Relaxed structures: amorphous Sn44Zn36In20 oxide

A learned potential made each cell by melting and quenching, and DFT then relaxed it at 0 K.

A cell of the glass, with its volume free (In8O60Sn17Zn14), relaxed in r2SCAN+rVV10:
99
Lattice="10.7449 0 0 0 10.7449 0 0 0 10.7449" pbc="T T T"
O 5.176 4.428 0.018
In 4.095 0.073 0.115
O 2.415 1.408 0.193
O 7.632 10.575 0.325
O 9.238 8.226 0.386
Sn 5.257 6.287 0.737
O 9.98 5.164 1.037
Zn 1.755 5.816 1.106
O 7.77 2.598 1.208
Zn 5.799 3.045 1.175
O 2.333 9.514 1.181
O 6.136 8.131 1.421
Zn 1.283 0.445 1.476
O 10.201 0.085 1.815
Sn 8.398 0.842 1.921
O 3.532 6.419 1.92
O 5.041 10.741 1.874
O 0.634 7.156 2.199
O 6.084 5.383 2.373
In 9.675 8.65 2.39
O 4.785 2.941 2.849
O 1.688 4.65 2.816
In 2.439 8.175 2.808
Sn 10.434 5.522 3.038
O 7.912 9.856 3.011
Zn 4.02 1.131 3.144
Sn 5.902 9.348 3.087
O 2.082 1.13 3.19
O 8.783 6.737 3.156
O 10.094 3.565 3.294
Zn 1.279 2.89 3.444
In 3.814 4.822 3.374
O 8.128 1.56 3.804
O 4.21 8.61 3.787
O 0.387 9.237 3.829
Zn 6.388 2.675 3.96
Sn 7.06 6.001 3.998
O 5.41 0.276 4.28
Zn 0.99 0.264 4.611
O 7.629 4.159 4.558
O 6.698 7.932 4.566
O 2.219 7.353 4.786
O 5.133 5.741 4.88
Sn 9.256 2.921 4.966
O 10.54 6.084 5.117
Zn 8.122 0.024 5.154
O 0.475 2.108 5.208
O 3.142 4.035 5.235
Sn 0.469 8.007 5.456
In 4.136 7.518 5.613
O 5.661 2.467 5.717
O 9.206 9.135 5.985
Sn 5.09 0.521 6.233
Zn 4.839 4.242 6.189
O 8.518 1.602 6.333
O 0.969 9.894 6.265
O 3.136 1.158 6.417
O 6.756 10.071 6.363
Sn 7.394 8.19 6.507
In 1.968 3.066 6.554
O 8.076 6.287 6.553
O 9.59 3.763 6.779
O 3.992 9.506 6.833
Zn 7.018 2.787 7.15
Sn 9.963 5.658 7.177
O 5.708 7.388 7.267
O 0.022 7.537 7.413
O 3.081 7.114 7.529
Sn 2.206 10.583 7.645
O 1.055 4.845 7.707
O 5.956 4.344 7.768
O 5.726 1.286 7.976
O 1.164 1.67 8.036
Sn 9.823 9.327 7.991
In 9.747 2.025 8.109
O 3.179 3.543 8.389
Zn 7.076 5.785 8.382
Sn 4.481 8.333 8.541
O 8.163 8.345 8.52
O 8.828 0.207 8.622
Sn 2.423 5.804 8.884
O 0.692 9.882 8.962
O 7.879 2.657 9.098
O 9.088 5.442 9.065
Zn 4.987 3.325 9.172
O 3.181 9.787 9.274
Sn 6.973 0.819 9.439
O 5.807 9.556 9.572
Sn 1.742 2.803 9.735
O 10.521 2.68 10.009
O 3.962 6.973 9.966
O 6.731 6.674 10.098
O 1.161 6.95 10.055
Zn 1.609 8.781 10.301
O 5.392 1.719 10.44
Zn 9.997 6.585 10.429
O 2.178 4.572 10.495
Sn 7.363 8.54 10.514
In 8.897 3.834 10.636

A cell of the glass, with its volume free (In8O60Sn17Zn14), relaxed in r2SCAN+rVV10:
99
Lattice="10.7819 0 0 0 10.7819 0 0 0 10.7819" pbc="T T T"
O 7.246 0.713 0.16
Zn 6.659 8.163 0.188
O 5.373 4.001 0.253
Sn 3.318 10.644 0.259
O 10.176 0.847 0.522
O 10.737 3.57 0.51
In 10.156 7.173 0.659
Zn 6.622 2.429 1.055
O 6.929 6.343 1.084
O 4.194 6.889 1.124
O 1.236 6.134 1.224
In 8.739 10.238 1.212
O 2.424 1.342 1.295
O 2.256 9.061 1.285
Zn 8.889 4.213 1.509
O 4.738 9.934 1.477
Sn 0.476 2.079 1.71
Sn 5.388 5.273 1.847
O 10.252 8.898 1.927
O 7.199 8.792 2.12
O 9.295 6.058 2.298
O 6.94 4.013 2.404
Sn 3.871 8.363 2.509
O 5.492 1.773 2.582
Zn 3.625 2.343 2.632
O 3.765 4.377 2.563
Sn 1.953 5.187 2.791
O 1.526 3.232 2.946
Sn 1.017 9.587 2.911
O 8.096 0.511 2.955
O 9.639 3 3.015
In 6.11 10.571 3.032
Sn 7.617 7 3.085
O 0.304 0.675 3.311
O 5.693 6.303 3.587
O 2.786 6.958 3.558
O 2.831 9.868 3.73
Zn 6.458 3.003 3.933
Zn 9.747 4.783 3.97
O 5.151 8.866 4.007
Sn 9.261 1.426 4.295
O 0.713 5.463 4.361
O 0.529 8.466 4.512
O 3.325 2.375 4.594
O 8.062 5.447 4.59
Zn 1.508 2.227 4.697
O 8.057 8.03 4.88
O 5.491 0.495 5.091
Zn 4.772 5.544 5.213
O 7.796 2.439 5.252
Sn 1.759 6.97 5.337
Sn 4.008 9.756 5.462
O 10.675 2.164 5.574
O 5.574 3.658 5.694
O 8.916 10.716 5.692
In 9.813 8.785 5.886
O 3.005 5.509 5.99
Sn 4.417 1.972 6.17
Sn 7.604 6.52 6.213
O 2.795 8.422 6.342
Zn 6.977 10.624 6.318
O 3.118 0.437 6.569
O 5.686 6.623 6.631
O 0.459 7.193 6.847
O 5.446 9.403 6.912
Sn 7.204 3.252 7.03
Zn 10.491 3.144 7.17
O 8.345 4.98 7.323
Zn 9.682 0.632 7.477
O 5.995 1.533 7.535
O 8.783 7.577 7.493
Zn 2.451 4.702 7.617
O 3.33 2.807 7.75
O 10.572 9.667 7.723
O 0.528 4.641 7.878
O 8.75 2.387 7.973
Zn 2.117 1.112 8.139
Sn 5.134 7.922 8.193
In 1.634 8.727 8.201
O 7.824 10.466 8.175
Sn 10.186 6.194 8.298
O 0.35 1.707 8.442
O 6.039 4.052 8.49
O 3.306 7.547 8.837
Zn 8.974 9.059 8.832
Sn 6.258 0.342 9.265
O 6.426 6.997 9.326
O 2.372 10.368 9.338
Sn 4.408 3.342 9.433
O 3.032 4.763 9.502
O 0.654 7.332 9.587
O 5.385 9.389 9.715
In 9.692 2.394 9.914
In 7.21 5.18 9.91
O 4.564 1.362 10.017
O 9.227 5.843 9.987
In 2.594 6.538 10.5
O 8.661 8.623 10.603
O 8.02 3.4 10.713

A cell of the glass, with its volume free (In8O60Sn17Zn14), relaxed in r2SCAN+rVV10:
99
Lattice="10.9151 0 0 0 10.9151 0 0 0 10.9151" pbc="T T T"
In 10.295 10.673 0.061
Sn 6.62 9.913 0.339
O 4.521 4.771 0.397
O 6.877 7.929 0.56
Zn 0.626 7.406 0.669
O 9.759 1.728 0.795
O 1.29 10.652 0.793
Zn 7.176 2.526 1.01
Zn 1.179 4.016 1.034
O 1.941 5.83 0.959
O 2.556 2.765 1.118
O 9.687 6.82 1.109
O 8.733 9.755 1.127
O 6.813 5.284 1.445
In 8.937 4.978 1.508
O 3.748 10.729 1.645
Sn 2.187 1.104 1.972
O 5.624 2.519 2.232
Zn 6.55 7.105 2.167
O 1.359 8.164 2.3
O 10.691 4.103 2.44
Sn 4.989 4.49 2.374
O 6.333 10.048 2.395
O 8.175 3.316 2.626
O 4.67 6.605 2.681
Sn 9.878 2.236 2.874
In 2.577 6.636 2.897
Zn 8.22 10.06 3.037
O 0.535 1.089 3.17
Sn 4.701 10.685 3.379
O 3.184 4.581 3.524
O 8.389 0.991 3.584
Zn 10.91 8.301 3.584
O 3.097 1.05 3.851
Sn 6.867 2.332 3.955
O 7.002 7.352 3.982
O 6.021 4.201 4.18
O 10.032 6.643 4.217
O 4.148 9.106 4.435
O 9.248 9.157 4.414
Zn 5.167 7.492 4.516
O 5.618 0.939 4.716
Zn 1.432 0.649 4.874
O 9.937 2.884 4.891
O 0.919 9.552 4.893
In 10.444 4.852 5.043
O 2.401 6.868 5.018
Sn 8.422 7.435 5.314
Sn 3.168 5.004 5.5
Zn 4.056 1.618 5.726
O 4.852 6.131 5.932
In 2.633 8.902 5.921
O 7.411 2.64 5.95
O 1.322 4.494 6.134
O 8.524 5.527 6.146
In 6.511 4.525 6.162
Sn 10.307 9.796 6.232
O 0.153 0.918 6.418
O 4.219 3.461 6.365
O 2.835 0.28 6.458
Sn 9.221 1.964 6.616
O 8.678 10.888 6.63
O 6.787 8.11 6.712
O 9.472 8.1 6.925
O 3.889 8.419 7.502
O 0.962 9.509 7.586
Zn 7.443 9.724 7.645
O 5.883 0.162 7.708
Sn 5.374 7.087 7.707
O 10.089 3.455 7.792
Zn 9.199 6.191 7.927
Sn 1.486 0.675 8.045
O 6.31 5.32 7.998
O 2.041 2.615 8.178
Sn 0.983 4.365 8.234
O 0.208 6.207 8.201
Zn 3.824 3.342 8.402
Zn 4.353 10.108 8.358
O 8.309 1.901 8.539
O 2.865 5.106 8.702
Zn 0.81 7.951 8.728
Sn 6.452 1.494 8.993
O 2.886 0.065 9.267
O 10.751 0.939 9.267
O 5.468 3.124 9.291
O 8.216 6.375 9.529
O 7.85 9.529 9.549
O 5.048 6.813 9.668
Sn 9.726 2.676 9.824
In 6.477 5.144 10.138
O 0.265 4.008 10.171
O 2.272 7.83 10.178
O 10.577 8.637 10.215
O 4.953 9.655 10.23
Sn 3.32 6.09 10.393
Sn 8.709 7.952 10.627
O 8.185 3.754 10.693
O 6.815 0.968 10.866
In 2.974 9.685 10.901

A cell of the glass, with its volume free (In8O62Sn18Zn14), relaxed in r2SCAN+rVV10:
102
Lattice="10.9063 0 0 0 10.9063 0 0 0 10.9063" pbc="T T T"
Zn 3.923 9.473 0.139
O 1.548 0.359 0.234
Sn 9.177 6.931 0.316
O 0.308 3.076 0.354
O 2.501 8.186 0.581
O 4.241 0.303 0.94
O 10.373 8.421 0.916
O 5.114 7.949 1.049
In 10.526 1.028 1.143
O 6.14 3.003 1.135
In 8.01 3.816 1.093
Sn 2.671 1.693 1.323
Zn 8.567 9.426 1.451
Sn 0.56 4.653 1.607
Sn 3.609 6.583 1.745
O 9.462 5.401 1.753
Zn 1.057 8.228 1.928
O 8.881 1.959 1.999
O 2.286 3.658 1.978
O 7.896 7.558 2.104
O 1.591 6.28 2.263
O 7.042 10.382 2.283
Zn 5.226 0.534 2.629
O 1.098 1.188 2.584
O 3.981 2.068 2.866
O 4.446 5.065 2.888
In 6.037 8.536 2.916
O 9.653 10.347 2.946
Zn 5.855 3.354 3.059
O 7.364 4.546 3.054
O 0.045 4.002 3.431
Sn 8.117 0.831 3.502
Sn 8.328 6.168 3.525
O 4.12 7.545 3.465
O 1.444 9.01 3.637
Sn 3.2 3.678 3.839
O 10.209 7.126 3.798
O 6.366 1.628 3.976
O 4.877 10.037 3.966
In 0.271 1.997 4.25
Sn 10.52 9.134 4.316
Zn 3.251 9.028 4.396
O 6.814 7.216 4.524
Zn 5.013 6.094 4.633
Sn 0.278 5.49 4.722
O 9.166 2.075 4.837
O 2.255 5.152 4.926
O 2.265 2.244 5.021
O 4.881 3.872 5.078
O 7.864 10.544 5.226
Zn 5.786 0.14 5.328
O 9.19 5.291 5.287
O 0.068 10.898 5.407
O 9.507 8.641 6.032
O 0.199 3.541 6.057
Zn 7.364 8.37 6.065
O 3.018 9.029 6.283
Sn 9.043 3.497 6.377
O 0.603 6.63 6.36
O 4.435 6.478 6.453
Zn 1.534 10.048 6.732
Sn 9.294 10.861 6.675
O 5.797 9.358 6.751
Sn 1.75 2.507 6.942
Sn 5.331 3.214 6.899
O 7.163 4.039 6.908
In 2.505 5.858 6.944
O 5.519 1.229 6.951
Sn 9.805 6.925 7.346
O 3.329 3.637 7.432
O 7.863 7.035 7.425
O 8.954 1.786 7.495
O 2.265 0.729 7.633
Sn 4.352 8.172 7.651
O 10.812 10.143 7.942
O 9.629 4.907 7.956
O 8.043 10.129 8.087
O 2.596 7.465 8.345
Sn 6.104 10.68 8.309
In 6.946 5.515 8.537
O 0.542 2.484 8.562
O 5.375 4.045 8.823
O 1.676 4.935 8.834
O 5.499 7.025 8.91
O 10.345 7.607 9.152
O 4.59 9.659 9.16
In 0.882 0.547 9.259
Zn 8.447 1.59 9.444
Zn 9.401 9.432 9.423
Sn 10.631 4.026 9.51
Sn 3.496 4.215 9.578
O 6.605 1.062 9.68
In 1.536 7.015 9.993
O 8.791 3.38 10.076
O 9.771 0.337 10.247
O 3.457 2.469 10.452
O 7.622 5.845 10.529
Zn 6.34 7.629 10.508
O 8.034 8.608 10.591
O 0.045 5.692 10.73
Zn 5.346 1.766 10.889
O 3.264 5.692 10.859

A cell of the glass, with its volume free (In8O63Sn18Zn15), relaxed in r2SCAN+rVV10:
104
Lattice="10.9403 0 0 0 10.9403 0 0 0 10.9403" pbc="T T T"
O 7.355 9.171 0.036
In 5.215 3.615 0.14
Zn 1.555 7.137 0.139
O 9.32 3.77 0.316
Sn 9.45 8.44 0.373
Sn 3.771 0.704 0.858
O 8.4 0.714 0.903
Zn 2.179 4.173 0.888
O 8.235 6.738 0.87
O 3.582 7.203 0.88
O 1.834 0.002 1.12
O 5.78 0.893 1.13
Zn 0.437 1.515 1.305
Zn 8.134 2.52 1.487
O 0.997 5.753 1.494
O 0.267 8.445 1.516
O 6.741 3.863 1.667
O 4.014 4.288 1.726
Sn 7.002 10.326 1.651
Zn 10.489 4.39 1.826
O 4.112 9.887 2.115
O 1.086 3.09 2.179
O 8.676 9.088 2.207
Sn 4.146 7.886 2.593
O 3.625 1.552 2.733
Sn 8.015 7.184 2.85
O 6.214 8.171 2.755
O 10.87 0.454 2.851
Sn 1.092 9.81 2.886
O 9.315 3.027 2.967
Sn 5.422 4.284 3.158
O 9.51 5.869 3.196
In 0.455 6.848 3.228
O 2.27 8.04 3.412
Zn 2.385 2.758 3.55
O 4.446 6.144 3.697
O 6.406 10.701 3.655
Sn 4.156 0.006 3.879
O 6.903 5.724 4.007
In 10.347 1.79 4.319
In 8.406 4.31 4.322
O 0.003 8.737 4.314
O 6.58 3.11 4.468
O 2.263 10.521 4.545
O 3.905 3.753 4.577
O 0.968 5.268 4.623
Zn 2.821 5.465 4.574
O 4.475 8.998 4.608
O 8.887 0.422 4.733
O 8.28 8.139 4.65
Sn 6.469 8.974 4.825
O 1.276 2.386 5.193
In 7.049 1.109 5.34
O 4.827 1.089 5.366
Zn 2.646 8.646 5.436
Sn 9.548 9.567 5.541
O 9.652 3.488 5.722
In 5.352 6.114 5.763
O 3.347 6.73 6.015
Sn 4.745 2.925 6.264
Sn 0.551 4.102 6.28
O 7.408 10.03 6.318
O 6.208 7.774 6.426
O 10.851 10.747 6.543
In 1.591 1.053 6.838
O 5.633 4.563 7.006
O 6.454 2.066 7.077
O 2.438 4.437 7.05
O 9.884 8.331 7.161
O 0.191 5.839 7.42
O 2.087 8.423 7.35
Sn 2.186 6.369 7.64
O 4.79 10.15 7.557
O 3.546 2.064 7.66
O 0.527 2.725 7.817
Sn 6.501 9.056 8.01
Zn 0.397 9.396 7.984
Zn 7.349 3.473 8.199
Sn 9.484 6.732 8.325
O 1.846 10.83 8.503
In 5.342 1.028 8.718
O 8.827 2.151 8.763
O 8.808 4.838 8.764
O 7.725 7.617 8.788
Zn 2.453 3.212 8.905
Sn 3.368 9.393 8.86
O 7.155 10.777 8.905
O 5.005 8.1 9.177
Sn 10.354 3.226 9.528
O 2.685 6.059 9.487
O 6.213 2.71 9.603
Sn 8.777 0.509 9.874
O 9.991 9.835 9.896
O 1.854 8.758 10.012
O 1.147 3.961 10.132
O 10.365 7.121 10.061
O 4.208 10.773 10.069
Zn 4.36 6.508 10.219
Zn 0.97 10.535 10.325
O 10.717 1.366 10.438
O 6.047 5.553 10.433
Zn 6.677 7.437 10.496
O 3.418 2.473 10.726
Zn 7.95 5.044 10.781

A cell of the glass, with its volume free (In8O60Sn17Zn14), relaxed in r2SCAN+rVV10:
99
Lattice="10.8172 0 0 0 10.8172 0 0 0 10.8172" pbc="T T T"
O 9.511 8.907 0.107
O 3.268 8.219 0.339
O 7.362 0.453 0.491
O 7.3 6.677 0.744
Sn 5.388 7.419 0.699
O 5.398 2.671 0.933
O 8.041 3.679 0.926
Sn 2.329 6.484 0.854
Sn 3.027 10.116 0.935
O 10.264 1.128 0.992
O 2.601 1.425 0.99
Zn 9.158 10.367 1.257
O 10.64 4.121 1.702
O 2.621 4.715 1.652
O 5.39 9.034 1.878
Sn 7.232 5.163 2.092
O 5.356 5.845 2.217
O 0.877 7.125 2.19
Zn 6.594 10.543 2.159
Zn 2.274 2.869 2.295
Sn 10.031 2.421 2.502
O 2.368 9.843 2.771
Zn 5.475 2.538 2.914
O 8.769 6.091 2.958
O 3.375 7.202 2.96
O 8.421 9.612 2.975
In 10.785 5.476 3.315
O 8.549 1.551 3.416
Sn 3.74 5.159 3.351
O 0.942 2.026 3.522
O 3.778 3.158 3.458
O 5.815 0.781 3.552
O 6.759 3.914 3.575
Zn 4.994 8.23 3.649
Sn 1.662 8.096 3.823
Sn 8.516 7.837 3.942
Zn 1.842 0.388 4.025
O 9.941 3.707 4.306
O 1.815 5.135 4.333
O 6.621 7.342 4.297
O 10.467 7.276 4.563
Zn 8.727 10.799 4.66
O 0.844 9.675 4.824
O 4.439 9.658 4.873
In 7.94 2.967 5.006
O 4.384 5.417 5.213
Sn 5.532 0.426 5.52
Sn 0.308 2.693 5.648
Zn 6.319 5.835 5.619
O 2.52 7.535 5.555
O 8.607 8.944 5.695
O 10.05 0.825 5.877
O 7.412 1.032 5.899
O 1.756 1.223 5.909
Sn 2.57 5.534 6.22
O 4.475 1.859 6.318
O 8.405 5.901 6.355
O 6.686 3.945 6.482
In 9.996 7.173 6.7
In 3.884 8.723 6.653
Sn 0.664 10.446 6.693
O 9.358 3.124 6.771
O 1.501 3.775 6.822
O 5.651 7.229 6.939
In 7.105 8.696 7.151
O 0.942 6.246 7.267
O 5.48 10.066 7.303
Zn 3.059 1.226 7.399
Zn 5.065 3.349 7.398
Zn 8.673 1.325 7.612
O 2.455 10.08 7.59
Sn 8.154 4.469 7.832
O 3.834 4.853 7.8
O 0.095 8.804 7.806
O 3.345 7.495 8.217
O 8.596 7.852 8.365
O 10.472 0.455 8.51
O 7.786 10.465 8.49
In 0.829 4.804 8.715
Sn 4.942 6.352 8.682
O 6.71 5.374 8.978
O 2.609 1.959 9.084
O 5.539 2.313 9.127
O 8.262 2.719 9.067
Sn 9.451 9.558 9.13
O 9.481 5.308 9.17
In 1.816 8.422 9.161
Zn 5.97 10.134 9.416
O 5.893 8.13 9.661
Zn 8.076 6.708 9.833
O 0.42 3.288 9.96
O 1.245 6.508 10.027
In 0.829 1.29 10.15
Sn 4.043 1.971 10.423
O 1.492 10.08 10.432
O 4.507 10.808 10.542
Sn 7.048 2.305 10.576
O 4.272 5.984 10.582
Zn 9.703 4.117 10.75
